Relaxed structures from a DFT study of the reaction O-AlMe(OiPr)* + NH2 → O-Al(OiPr)(CH2)* + NH3 (hydrogen abstraction by a radical; following O-H* + AlMe2(OiPr) → O-AlMe(OiPr)* + CH4; the grafted Al is bonded to one O and one OH of the surface) on α-cristobalite SiO2(101) with 4.9 single silanols per nm²

They can include metastable forms, forms that only their symmetry keeps from distorting, and reference structures, such as a clean host or a free molecule. Many lattices were held, and may come from another functional. Learned potentials proposed many of the starting structures, and made any amorphous part.

A slab (1 Al, 4 C, 25 H, 65 O and 32 Si atoms), relaxed in r2SCAN+rVV10 with the first 40 atoms held:
127
Lattice="12.8567 0 0 -2.0524 12.6918 0 0 0 25" pbc="T T F"
H 7.08 2.814 6
H 3.353 5.987 6
H -0.375 9.16 6
H 8.755 12.333 6
H 1.73 0.184 6.474
H 10.859 3.357 6.474
H 7.132 6.53 6.474
H 3.405 9.703 6.474
O 5.86 1.102 7.332
O 2.133 4.275 7.332
O 11.262 7.448 7.332
O 7.535 10.621 7.332
Si 6.589 2.542 7.355
Si 2.862 5.715 7.355
Si -0.866 8.888 7.355
Si 8.264 12.061 7.355
Si 2.254 0.295 7.843
O 9.267 0.518 7.774
Si 11.383 3.467 7.843
O 5.539 3.691 7.774
Si 7.656 6.64 7.843
O 1.812 6.864 7.774
Si 3.929 9.813 7.843
O 10.941 10.037 7.774
O 0 2.816 7.898
O 9.129 5.989 7.898
O 5.402 9.162 7.898
O 1.675 12.335 7.898
Si 5.232 0.017 8.345
O 2.383 1.84 8.29
Si 1.505 3.19 8.345
O 11.512 5.013 8.29
Si 10.634 6.363 8.345
O 7.785 8.186 8.29
Si 6.907 9.536 8.345
O 4.058 11.358 8.29
O 7.806 2.577 8.414
O 4.078 5.75 8.414
O 0.351 8.923 8.414
O 9.481 12.096 8.414
Si 9.107 1.719 8.856
O 10.407 2.675 8.868
Si 5.379 4.895 8.854
O 6.682 5.85 8.864
Si 1.65 8.064 8.851
O 2.953 9.02 8.865
Si 10.782 11.236 8.856
O -0.776 12.197 8.864
O 5.216 0.673 9.819
O 1.519 3.829 9.825
O 10.647 7.001 9.826
O 6.938 10.19 9.818
O 1.455 7.462 10.336
O 8.921 1.146 10.363
O 5.196 4.345 10.362
O 10.603 10.65 10.351
O 0.032 2.195 11.248
O 5.45 8.525 11.198
Si 6.252 9.928 11.245
Si 4.518 0.462 11.258
Si 0.833 3.606 11.264
O 9.18 5.348 11.251
Si 9.967 6.767 11.264
O 1.68 11.743 11.255
O 3.552 1.697 11.617
O -0.181 4.829 11.571
O 8.947 7.979 11.586
O 5.221 11.134 11.572
Si 9.388 1.363 11.903
Si 5.641 4.571 11.904
Si 1.915 7.718 11.868
Si 11.07 10.874 11.891
O 3.388 7.109 12.138
O 10.854 0.768 12.19
O 7.108 3.954 12.178
O 2.047 9.289 12.18
O -0.325 10.267 12.178
O -1.686 12.447 12.233
O 5.732 0.474 12.347
O 9.464 2.924 12.29
O 5.775 6.14 12.284
Si 12.414 1.139 12.393
O 1.972 3.636 12.407
Si 8.659 4.321 12.4
O 11.12 6.797 12.4
Si 4.928 7.509 12.36
O 7.392 9.959 12.391
Si 1.23 10.672 12.41
Si -0.404 5.939 12.733
Si 8.725 9.1 12.738
Si 4.982 12.296 12.655
O 8.325 0.545 12.839
Si 3.307 2.798 12.798
O 4.57 3.817 12.842
O 0.861 6.944 12.824
O 9.989 10.101 12.825
O 5.157 8.269 13.795
O 1.591 11.277 13.834
O -0.173 1.799 13.856
O 8.911 5.005 13.858
O -0.749 5.207 14.148
O 4.558 11.499 14.083
H 0.745 1.76 14.171
O 2.983 2.124 14.218
H 9.827 4.97 14.174
H 6.049 8.179 14.163
O 8.368 8.378 14.154
H 4.925 10.601 14.182
H -0.308 4.371 14.339
H 8.755 7.512 14.324
H 6.745 2.252 14.612
H 3.677 1.555 14.678
Al 2.811 11.619 15.009
O 4.796 0.631 15.353
H 5.49 3.242 15.369
C 6.282 2.514 15.567
H 3.347 9.336 16.034
C 5.708 1.284 16.247
H 7.038 2.989 16.197
C 3.107 10.33 16.429
H 6.535 0.589 16.471
H 2.211 10.209 17.047
H 3.921 10.612 17.107
H 4.151 2.289 17.337
C 4.992 1.62 17.542
H 4.604 0.714 18.016
H 5.667 2.117 18.244

A slab (1 Al, 4 C, 25 H, 65 O and 32 Si atoms), relaxed in r2SCAN+rVV10 with the first 40 atoms held:
127
Lattice="12.8567 0 0 -2.0524 12.6918 0 0 0 25" pbc="T T F"
H 7.08 2.814 6
H 3.353 5.987 6
H -0.375 9.16 6
H 8.755 12.333 6
H 1.73 0.184 6.474
H 10.859 3.357 6.474
H 7.132 6.53 6.474
H 3.405 9.703 6.474
O 5.86 1.102 7.332
O 2.133 4.275 7.332
O 11.262 7.448 7.332
O 7.535 10.621 7.332
Si 6.589 2.542 7.355
Si 2.862 5.715 7.355
Si -0.866 8.888 7.355
Si 8.264 12.061 7.355
Si 2.254 0.295 7.843
O 9.267 0.518 7.774
Si 11.383 3.467 7.843
O 5.539 3.691 7.774
Si 7.656 6.64 7.843
O 1.812 6.864 7.774
Si 3.929 9.813 7.843
O 10.941 10.037 7.774
O 0 2.816 7.898
O 9.129 5.989 7.898
O 5.402 9.162 7.898
O 1.675 12.335 7.898
Si 5.232 0.017 8.345
O 2.383 1.84 8.29
Si 1.505 3.19 8.345
O 11.512 5.013 8.29
Si 10.634 6.363 8.345
O 7.785 8.186 8.29
Si 6.907 9.536 8.345
O 4.058 11.358 8.29
O 7.806 2.577 8.414
O 4.078 5.75 8.414
O 0.351 8.923 8.414
O 9.481 12.096 8.414
Si 9.107 1.719 8.855
O 10.407 2.676 8.868
Si 5.378 4.894 8.856
O 6.682 5.849 8.865
Si 1.65 8.064 8.851
O 2.954 9.02 8.865
Si 10.783 11.236 8.856
O -0.776 12.197 8.864
O 5.223 0.676 9.816
O 1.516 3.838 9.819
O 10.645 7 9.827
O 6.935 10.188 9.82
O 1.455 7.466 10.338
O 8.925 1.144 10.361
O 5.19 4.346 10.366
O 10.604 10.649 10.35
O 0.04 2.2 11.247
O 5.456 8.515 11.202
Si 6.25 9.924 11.247
O 1.685 11.74 11.243
Si 4.52 0.461 11.253
Si 0.833 3.615 11.259
O 9.177 5.349 11.253
Si 9.964 6.767 11.265
O 3.549 1.694 11.603
O -0.185 4.833 11.57
O 8.945 7.981 11.586
O 5.211 11.124 11.575
Si 9.391 1.36 11.901
Si 5.636 4.563 11.91
Si 1.912 7.723 11.872
Si 11.071 10.877 11.889
O 3.385 7.112 12.145
O 10.86 0.775 12.19
O 7.105 3.952 12.178
O 2.046 9.293 12.187
O -0.323 10.272 12.177
O -1.683 12.451 12.229
O 5.733 0.477 12.343
O 9.46 2.922 12.288
O 5.763 6.13 12.299
Si 12.421 1.145 12.392
O 1.981 3.655 12.393
Si 8.656 4.318 12.4
O 11.115 6.798 12.403
Si 4.926 7.507 12.368
O 7.391 9.961 12.391
Si 1.231 10.68 12.408
Si -0.407 5.941 12.735
Si 8.726 9.104 12.738
Si 4.981 12.294 12.653
O 8.333 0.531 12.829
Si 3.298 2.791 12.786
O 0.855 6.949 12.826
O 9.99 10.105 12.824
O 4.578 3.791 12.853
O 5.156 8.271 13.8
O 1.592 11.304 13.822
O -0.158 1.804 13.853
O 8.909 5 13.86
O -0.75 5.207 14.149
O 4.552 11.504 14.084
H 0.765 1.771 14.157
O 2.939 2.099 14.189
H 9.825 4.967 14.175
H 6.051 8.187 14.165
O 8.369 8.384 14.156
H 4.904 10.599 14.18
H -0.313 4.367 14.335
H 8.761 7.52 14.329
H 6.435 2.451 14.502
H 3.607 1.48 14.626
Al 2.806 11.631 15.014
O 4.728 0.636 15.357
H 7.415 1.25 15.374
C 6.683 2.057 15.491
H 3.104 9.263 15.898
H 7.157 2.857 16.067
C 5.436 1.551 16.197
H 4.757 2.4 16.358
C 3.064 10.257 16.36
H 3.978 10.374 16.952
H 2.231 10.234 17.072
H 6.472 0.101 17.422
C 5.76 0.924 17.541
H 4.856 0.532 18.015
H 6.209 1.663 18.21

A slab (1 Al, 4 C, 25 H, 65 O and 32 Si atoms), relaxed in r2SCAN+rVV10 with the first 40 atoms held:
127
Lattice="12.8567 0 0 -2.0524 12.6918 0 0 0 25" pbc="T T F"
H 7.08 2.814 6
H 3.353 5.987 6
H -0.375 9.16 6
H 8.755 12.333 6
H 1.73 0.184 6.474
H 10.859 3.357 6.474
H 7.132 6.53 6.474
H 3.405 9.703 6.474
O 5.86 1.102 7.332
O 2.133 4.275 7.332
O 11.262 7.448 7.332
O 7.535 10.621 7.332
Si 6.589 2.542 7.355
Si 2.862 5.715 7.355
Si -0.866 8.888 7.355
Si 8.264 12.061 7.355
Si 2.254 0.294 7.843
O 9.266 0.518 7.774
Si 11.383 3.467 7.843
O 5.539 3.691 7.774
Si 7.656 6.64 7.843
O 1.812 6.864 7.774
Si 3.929 9.813 7.843
O 10.942 10.037 7.774
O 0 2.816 7.898
O 9.129 5.989 7.898
O 5.402 9.162 7.898
O 1.675 12.335 7.898
Si 5.232 0.017 8.345
O 2.383 1.84 8.29
Si 1.505 3.19 8.345
O 11.512 5.013 8.29
Si 10.634 6.363 8.345
O 7.785 8.186 8.29
Si 6.907 9.536 8.345
O 4.058 11.358 8.29
O 7.806 2.577 8.414
O 4.078 5.75 8.414
O 0.351 8.923 8.414
O 9.48 12.096 8.414
Si 9.107 1.719 8.856
O 10.408 2.676 8.868
Si 5.379 4.894 8.855
O 6.682 5.85 8.865
Si 1.65 8.063 8.851
O 2.953 9.021 8.865
Si 10.782 11.237 8.856
O -0.776 12.197 8.864
O 5.22 0.675 9.818
O 1.518 3.837 9.82
O 10.645 7.001 9.826
O 6.935 10.192 9.818
O 1.458 7.462 10.337
O 8.925 1.147 10.363
O 5.194 4.344 10.363
O 10.606 10.651 10.352
O 0.031 2.206 11.246
O 5.449 8.529 11.203
Si 6.25 9.933 11.246
Si 4.518 0.469 11.256
Si 0.83 3.618 11.259
O 9.172 5.359 11.256
Si 9.964 6.774 11.266
O 1.678 11.752 11.256
O 3.553 1.707 11.607
O -0.184 4.841 11.565
O 8.949 7.992 11.584
O 5.218 11.139 11.576
Si 9.391 1.37 11.902
Si 5.639 4.572 11.906
Si 1.915 7.724 11.869
Si 11.071 10.882 11.892
O 3.387 7.115 12.147
O 10.857 0.779 12.194
O 7.105 3.956 12.183
O 2.046 9.296 12.174
O -0.324 10.276 12.185
O -1.684 12.457 12.226
O 5.73 0.482 12.347
O 9.464 2.932 12.285
O 5.772 6.142 12.282
Si 12.418 1.149 12.392
O 1.973 3.654 12.397
Si 8.655 4.326 12.403
O 11.116 6.804 12.402
Si 4.928 7.513 12.365
O 7.391 9.968 12.391
Si 1.232 10.68 12.412
Si -0.406 5.947 12.732
Si 8.726 9.111 12.737
Si 4.982 12.306 12.655
O 8.328 0.551 12.836
Si 3.301 2.805 12.789
O 4.569 3.818 12.847
O 0.857 6.954 12.825
O 9.989 10.113 12.827
O 5.164 8.266 13.802
O 1.6 11.282 13.833
O -0.16 1.807 13.854
O 8.91 5.005 13.863
O -0.748 5.21 14.145
O 4.56 11.521 14.09
H 0.762 1.772 14.161
O 2.959 2.123 14.201
H 9.826 4.97 14.178
H 6.062 8.186 14.159
O 8.365 8.388 14.153
H 4.933 10.628 14.203
H -0.307 4.373 14.332
H 8.762 7.527 14.33
H 3.647 1.543 14.661
H 7.088 1.88 14.886
Al 2.811 11.64 15.014
H 5.81 3.092 15.071
O 4.757 0.648 15.357
C 6.429 2.368 15.609
H 3.37 9.365 16.038
C 5.549 1.355 16.322
H 7.053 2.911 16.324
C 3.118 10.355 16.436
H 6.192 0.628 16.845
H 3.971 2.727 16.834
H 2.221 10.221 17.049
H 3.927 10.642 17.117
C 4.628 2.009 17.335
H 4.005 1.26 17.83
H 5.204 2.541 18.097

A slab (1 Al, 4 C, 27 H, 1 N, 65 O and 32 Si atoms, net moment 1 μB), relaxed in r2SCAN+rVV10 with the first 40 atoms held:
130
Lattice="12.8567 0 0 -2.0524 12.6918 0 0 0 25" pbc="T T F"
H 7.08 2.814 6
H 3.353 5.987 6
H -0.375 9.16 6
H 8.755 12.333 6
H 1.73 0.184 6.474
H 10.859 3.357 6.474
H 7.132 6.53 6.474
H 3.405 9.703 6.474
O 5.86 1.102 7.332
O 2.133 4.275 7.332
O 11.262 7.448 7.332
O 7.535 10.621 7.332
Si 6.589 2.542 7.355
Si 2.862 5.715 7.355
Si -0.866 8.888 7.355
Si 8.264 12.061 7.355
Si 2.254 0.294 7.843
O 9.266 0.518 7.774
Si 11.383 3.467 7.843
O 5.539 3.691 7.774
Si 7.656 6.64 7.843
O 1.812 6.864 7.774
Si 3.929 9.813 7.843
O 10.942 10.037 7.774
O 0 2.816 7.898
O 9.129 5.989 7.898
O 5.402 9.162 7.898
O 1.675 12.335 7.898
Si 5.232 0.017 8.345
O 2.383 1.84 8.29
Si 1.505 3.19 8.345
O 11.512 5.013 8.29
Si 10.634 6.363 8.345
O 7.785 8.186 8.29
Si 6.907 9.536 8.345
O 4.058 11.358 8.29
O 7.806 2.577 8.414
O 4.078 5.75 8.414
O 0.351 8.923 8.414
O 9.48 12.096 8.414
Si 9.107 1.719 8.856
O 10.408 2.676 8.868
Si 5.379 4.895 8.855
O 6.682 5.85 8.865
Si 1.65 8.063 8.851
O 2.953 9.021 8.865
Si 10.782 11.236 8.857
O -0.776 12.197 8.865
O 5.218 0.673 9.819
O 1.518 3.834 9.822
O 10.647 7.002 9.826
O 6.936 10.19 9.819
O 1.456 7.458 10.334
O 8.924 1.149 10.365
O 5.194 4.345 10.363
O 10.603 10.651 10.352
O 0.035 2.196 11.246
O 9.175 5.352 11.248
O 5.446 8.527 11.202
Si 6.25 9.93 11.247
Si 4.517 0.465 11.257
Si 0.831 3.61 11.26
Si 9.965 6.768 11.263
O 1.678 11.747 11.257
O 3.552 1.702 11.61
O -0.187 4.83 11.567
O 8.946 7.982 11.582
O 5.22 11.138 11.577
Si 9.39 1.369 11.904
Si 5.638 4.571 11.905
Si 1.912 7.717 11.867
Si 11.069 10.875 11.893
O 3.385 7.109 12.144
O 10.856 0.777 12.195
O 7.105 3.955 12.18
O 2.043 9.289 12.172
O -0.326 10.27 12.182
O -1.688 12.449 12.236
O 5.73 0.479 12.346
O 9.463 2.931 12.291
O 5.772 6.141 12.284
Si 12.418 1.144 12.395
O 1.972 3.647 12.4
Si 8.655 4.325 12.399
O 11.115 6.796 12.401
Si 4.925 7.51 12.364
O 7.391 9.96 12.393
Si 1.23 10.673 12.409
Si -0.408 5.938 12.732
Si 8.724 9.1 12.737
Si 4.982 12.304 12.656
O 8.327 0.55 12.838
Si 3.302 2.801 12.793
O 4.568 3.817 12.845
O 0.856 6.945 12.823
O 9.988 10.102 12.827
O 5.158 8.266 13.8
O 1.596 11.272 13.833
O -0.162 1.807 13.855
O 8.908 5.016 13.855
O -0.75 5.203 14.146
O 4.559 11.513 14.089
H 0.758 1.771 14.165
O 2.964 2.122 14.206
H 9.823 4.977 14.174
H 6.055 8.183 14.159
O 8.368 8.372 14.152
H 4.929 10.617 14.193
H -0.316 4.362 14.331
H 8.739 7.495 14.306
H 3.652 1.544 14.669
H 6.966 2.025 14.791
Al 2.809 11.634 15.01
H 5.668 3.165 15.177
O 4.765 0.64 15.35
C 6.357 2.43 15.604
H 3.379 9.351 16.044
C 5.581 1.331 16.309
H 7.021 2.946 16.303
C 3.109 10.341 16.429
H 6.297 0.612 16.741
H 3.961 2.56 17.006
H 2.194 10.209 17.018
H 3.897 10.647 17.126
C 4.698 1.866 17.421
H 4.174 1.052 17.926
H 5.295 2.402 18.164
N 1.863 11.371 19.44
H 1.076 10.712 19.488
H 2.68 10.754 19.54

A slab (1 Al, 4 C, 27 H, 1 N, 65 O and 32 Si atoms, net moment 1 μB), relaxed in r2SCAN+rVV10 with the first 40 atoms held:
130
Lattice="12.8567 0 0 -2.0524 12.6918 0 0 0 25" pbc="T T F"
H 7.08 2.814 6
H 3.353 5.987 6
H -0.375 9.16 6
H 8.755 12.333 6
H 1.73 0.184 6.474
H 10.859 3.357 6.474
H 7.132 6.53 6.474
H 3.405 9.703 6.474
O 5.86 1.102 7.332
O 2.133 4.275 7.332
O 11.262 7.448 7.332
O 7.535 10.621 7.332
Si 6.589 2.542 7.355
Si 2.862 5.715 7.355
Si -0.866 8.888 7.355
Si 8.264 12.061 7.355
Si 2.254 0.294 7.843
O 9.266 0.518 7.774
Si 11.383 3.467 7.843
O 5.539 3.691 7.774
Si 7.656 6.64 7.843
O 1.812 6.864 7.774
Si 3.929 9.813 7.843
O 10.942 10.037 7.774
O 0 2.816 7.898
O 9.129 5.989 7.898
O 5.402 9.162 7.898
O 1.675 12.335 7.898
Si 5.232 0.017 8.345
O 2.383 1.84 8.29
Si 1.505 3.19 8.345
O 11.512 5.013 8.29
Si 10.634 6.363 8.345
O 7.785 8.186 8.29
Si 6.907 9.536 8.345
O 4.058 11.358 8.29
O 7.806 2.577 8.414
O 4.078 5.75 8.414
O 0.351 8.923 8.414
O 9.48 12.096 8.414
Si 9.1 1.718 8.852
O 10.408 2.668 8.87
Si 5.381 4.897 8.851
O 6.682 5.853 8.864
Si 1.649 8.063 8.854
O 2.954 9.019 8.866
Si 10.782 11.239 8.86
O -0.773 12.195 8.865
O 5.216 0.659 9.826
O 1.543 3.803 9.836
O 10.656 6.997 9.828
O 6.961 10.191 9.816
O 8.841 1.148 10.346
O 1.45 7.473 10.345
O 5.214 4.351 10.359
O 10.608 10.681 10.37
O 5.461 8.505 11.161
Si 6.267 9.905 11.231
Si 4.532 0.445 11.271
O 0.05 2.162 11.254
Si 0.865 3.562 11.28
O 9.237 5.301 11.25
Si 10.001 6.733 11.274
O 1.693 11.725 11.281
O 3.581 1.683 11.645
O -0.149 4.793 11.566
O 8.965 7.93 11.609
O 5.224 11.101 11.553
Si 9.372 1.317 11.866
Si 5.674 4.581 11.895
Si 1.915 7.702 11.88
Si 11.058 10.888 11.918
O 10.837 0.684 12.005
O 3.4 7.106 12.123
O 7.137 3.958 12.17
O 2.03 9.27 12.228
O -0.333 10.283 12.207
O 9.47 2.867 12.3
O 5.803 6.15 12.283
Si 4.938 7.509 12.338
O -1.713 12.444 12.337
O 5.749 0.44 12.357
Si 12.35 1.136 12.391
O 1.996 3.594 12.434
Si 8.695 4.282 12.399
O 11.157 6.763 12.404
O 7.397 9.917 12.386
Si 1.225 10.664 12.435
Si 4.994 12.25 12.649
Si -0.376 5.885 12.74
Si 8.732 9.065 12.744
O 8.343 0.488 12.836
Si 3.355 2.798 12.819
O 4.6 3.84 12.83
O 0.882 6.903 12.839
O 9.988 10.075 12.834
O 12.451 1.854 13.827
O 5.161 8.299 13.761
O 8.954 4.969 13.856
O 1.58 11.276 13.866
O -0.712 5.114 14.136
H 6.048 8.202 14.141
H 4.894 10.491 14.109
O 4.566 11.412 14.058
H -0.411 4.195 14.208
H 9.873 4.938 14.165
O 8.376 8.351 14.166
O 3.175 2.152 14.273
H 8.727 7.464 14.311
H 0.117 1.329 14.542
H 3.898 1.569 14.657
H 7.145 1.943 14.759
Al 2.857 11.576 15
H -0.499 12.454 14.971
H 5.853 3.079 15.176
O 4.924 0.582 15.359
N 1.104 0.496 15.515
C 6.551 2.342 15.585
H 1.836 1.169 15.721
C 5.788 1.237 16.296
H 7.228 2.854 16.274
H 0.774 0.086 16.381
C 3.078 10.299 16.425
H 2.571 9.335 16.463
H 6.508 0.5 16.686
H 4.225 2.493 17.074
H 3.705 10.445 17.306
C 4.953 1.767 17.449
H 4.414 0.951 17.938
H 5.583 2.263 18.193

A slab (1 Al, 4 C, 24 H, 65 O and 32 Si atoms, net moment 1 μB), relaxed in r2SCAN+rVV10 with the first 40 atoms held:
126
Lattice="12.8567 0 0 -2.0524 12.6918 0 0 0 25" pbc="T T F"
H 7.08 2.814 6
H 3.353 5.987 6
H -0.375 9.16 6
H 8.755 12.333 6
H 1.73 0.184 6.474
H 10.859 3.357 6.474
H 7.132 6.53 6.474
H 3.405 9.703 6.474
O 5.86 1.102 7.332
O 2.133 4.275 7.332
O 11.262 7.448 7.332
O 7.535 10.621 7.332
Si 6.589 2.542 7.355
Si 2.862 5.715 7.355
Si -0.866 8.888 7.355
Si 8.264 12.061 7.355
Si 2.254 0.294 7.843
O 9.266 0.518 7.774
Si 11.383 3.467 7.843
O 5.539 3.691 7.774
Si 7.656 6.64 7.843
O 1.812 6.864 7.774
Si 3.929 9.813 7.843
O 10.942 10.037 7.774
O 0 2.816 7.898
O 9.129 5.989 7.898
O 5.402 9.162 7.898
O 1.675 12.335 7.898
Si 5.232 0.017 8.345
O 2.383 1.84 8.29
Si 1.505 3.19 8.345
O 11.512 5.013 8.29
Si 10.634 6.363 8.345
O 7.785 8.186 8.29
Si 6.907 9.536 8.345
O 4.058 11.358 8.29
O 7.806 2.577 8.414
O 4.078 5.75 8.414
O 0.351 8.923 8.414
O 9.48 12.096 8.414
Si 9.107 1.719 8.855
O 10.408 2.676 8.867
Si 5.379 4.894 8.855
O 6.681 5.85 8.864
Si 1.65 8.063 8.851
O 2.953 9.021 8.865
Si 10.782 11.237 8.856
O -0.776 12.197 8.864
O 5.221 0.678 9.817
O 1.518 3.836 9.821
O 10.646 7.003 9.825
O 6.933 10.188 9.82
O 1.458 7.456 10.334
O 8.926 1.146 10.363
O 5.194 4.341 10.362
O 10.603 10.651 10.352
O 0.036 2.2 11.245
O 5.448 8.529 11.213
Si 6.25 9.932 11.25
O 1.68 11.747 11.242
Si 4.516 0.466 11.253
Si 0.832 3.614 11.26
O 9.172 5.357 11.252
Si 9.964 6.773 11.264
O 3.548 1.7 11.608
O -0.184 4.834 11.567
O 8.948 7.989 11.585
O 5.22 11.141 11.577
Si 9.393 1.37 11.901
Si 5.64 4.568 11.904
Si 1.916 7.718 11.866
Si 11.072 10.878 11.891
O 3.387 7.109 12.145
O 10.858 0.778 12.193
O 7.107 3.952 12.18
O 2.048 9.291 12.165
O -0.322 10.273 12.176
O -1.683 12.452 12.231
O 5.727 0.481 12.346
O 9.468 2.933 12.282
O 5.773 6.137 12.28
Si 12.42 1.146 12.393
O 1.975 3.649 12.399
Si 8.656 4.325 12.399
O 11.117 6.8 12.4
Si 4.928 7.507 12.37
O 7.393 9.967 12.394
Si 1.234 10.675 12.399
Si -0.406 5.943 12.732
Si 8.727 9.107 12.739
Si 4.982 12.31 12.652
O 8.327 0.555 12.834
Si 3.302 2.8 12.79
O 4.571 3.812 12.844
O 0.857 6.95 12.823
O 9.992 10.108 12.827
O 5.159 8.249 13.812
O 1.608 11.284 13.817
O -0.16 1.808 13.853
O 8.909 5.006 13.859
O -0.75 5.207 14.145
O 4.557 11.534 14.091
H 0.76 1.771 14.164
O 2.962 2.12 14.204
H 9.825 4.973 14.175
H 6.057 8.169 14.17
O 8.368 8.383 14.154
H 4.971 10.667 14.247
H -0.315 4.366 14.33
H 8.762 7.52 14.327
H 3.64 1.534 14.669
H 7.014 1.909 14.825
Al 2.811 11.626 15.007
H 5.725 3.093 15.094
O 4.735 0.621 15.387
C 6.382 2.371 15.589
H 3.554 9.329 16.214
C 5.556 1.331 16.326
H 7.031 2.915 16.281
C 3.128 10.32 16.386
H 6.236 0.61 16.81
H 3.978 2.668 16.922
C 4.668 1.955 17.385
H 2.829 10.435 17.428
H 4.081 1.188 17.896
H 5.266 2.488 18.129

A slab (1 Al, 4 C, 24 H, 65 O and 32 Si atoms, net moment 1 μB), relaxed in r2SCAN+rVV10 with the first 40 atoms held:
126
Lattice="12.8567 0 0 -2.0524 12.6918 0 0 0 25" pbc="T T F"
H 7.08 2.814 6
H 3.353 5.987 6
H -0.375 9.16 6
H 8.755 12.333 6
H 1.73 0.184 6.474
H 10.859 3.357 6.474
H 7.132 6.53 6.474
H 3.405 9.703 6.474
O 5.86 1.102 7.332
O 2.133 4.275 7.332
O 11.262 7.448 7.332
O 7.535 10.621 7.332
Si 6.589 2.542 7.355
Si 2.862 5.715 7.355
Si -0.866 8.888 7.355
Si 8.264 12.061 7.355
Si 2.254 0.294 7.843
O 9.266 0.518 7.774
Si 11.383 3.467 7.843
O 5.539 3.691 7.774
Si 7.656 6.64 7.843
O 1.812 6.864 7.774
Si 3.929 9.813 7.843
O 10.942 10.037 7.774
O 0 2.816 7.898
O 9.129 5.989 7.898
O 5.402 9.162 7.898
O 1.675 12.335 7.898
Si 5.232 0.017 8.345
O 2.383 1.84 8.29
Si 1.505 3.19 8.345
O 11.512 5.013 8.29
Si 10.634 6.363 8.345
O 7.785 8.186 8.29
Si 6.907 9.536 8.345
O 4.058 11.358 8.29
O 7.806 2.577 8.414
O 4.078 5.75 8.414
O 0.351 8.923 8.414
O 9.48 12.096 8.414
Si 9.107 1.719 8.855
O 10.407 2.676 8.868
Si 5.378 4.894 8.856
O 6.681 5.849 8.865
Si 1.651 8.064 8.852
O 2.954 9.02 8.865
Si 10.782 11.237 8.856
O -0.776 12.197 8.864
O 5.224 0.679 9.816
O 1.517 3.839 9.819
O 10.646 7.001 9.826
O 6.93 10.189 9.82
O 1.457 7.463 10.338
O 8.925 1.144 10.362
O 5.191 4.342 10.364
O 10.603 10.652 10.352
O 0.04 2.199 11.244
O 5.456 8.518 11.21
O 1.689 11.738 11.235
Si 4.519 0.461 11.25
Si 0.833 3.615 11.258
O 9.176 5.352 11.251
Si 9.965 6.769 11.264
Si 6.25 9.927 11.25
O 3.545 1.692 11.602
O -0.186 4.832 11.568
O 8.947 7.984 11.585
O 5.212 11.128 11.585
Si 9.392 1.363 11.9
Si 5.637 4.56 11.907
Si 1.914 7.72 11.872
Si 11.073 10.878 11.891
O 3.386 7.11 12.146
O 10.86 0.775 12.191
O 7.107 3.949 12.177
O 2.047 9.29 12.183
O -0.32 10.274 12.174
O -1.683 12.451 12.233
O 5.729 0.481 12.344
O 9.464 2.925 12.284
O 5.765 6.128 12.291
Si 12.421 1.146 12.392
O 1.981 3.655 12.391
Si 8.657 4.319 12.398
O 11.116 6.798 12.401
Si 4.928 7.503 12.371
O 7.395 9.965 12.391
Si 1.236 10.679 12.401
Si -0.407 5.94 12.733
Si 8.728 9.105 12.737
Si 4.979 12.302 12.657
O 8.331 0.539 12.831
Si 3.297 2.791 12.784
O 4.578 3.789 12.85
O 0.856 6.946 12.824
O 9.994 10.104 12.826
O 5.162 8.253 13.809
O 1.603 11.307 13.811
O -0.159 1.81 13.851
O 8.909 5.001 13.858
O -0.752 5.203 14.145
O 4.546 11.528 14.096
H 0.764 1.777 14.157
O 2.936 2.102 14.189
H 9.825 4.969 14.173
H 6.062 8.178 14.163
O 8.367 8.383 14.154
H 4.935 10.646 14.235
H -0.321 4.359 14.328
H 8.762 7.521 14.329
H 6.333 2.493 14.534
H 3.595 1.481 14.635
Al 2.798 11.635 15.017
O 4.691 0.627 15.392
H 7.361 1.295 15.353
C 6.618 2.084 15.507
H 7.091 2.881 16.087
C 5.402 1.537 16.237
H 3.466 9.289 16.163
H 4.71 2.368 16.435
C 3.072 10.287 16.364
H 6.478 0.062 17.396
H 2.788 10.39 17.411
C 5.771 0.884 17.556
H 4.885 0.483 18.053
H 6.243 1.611 18.222
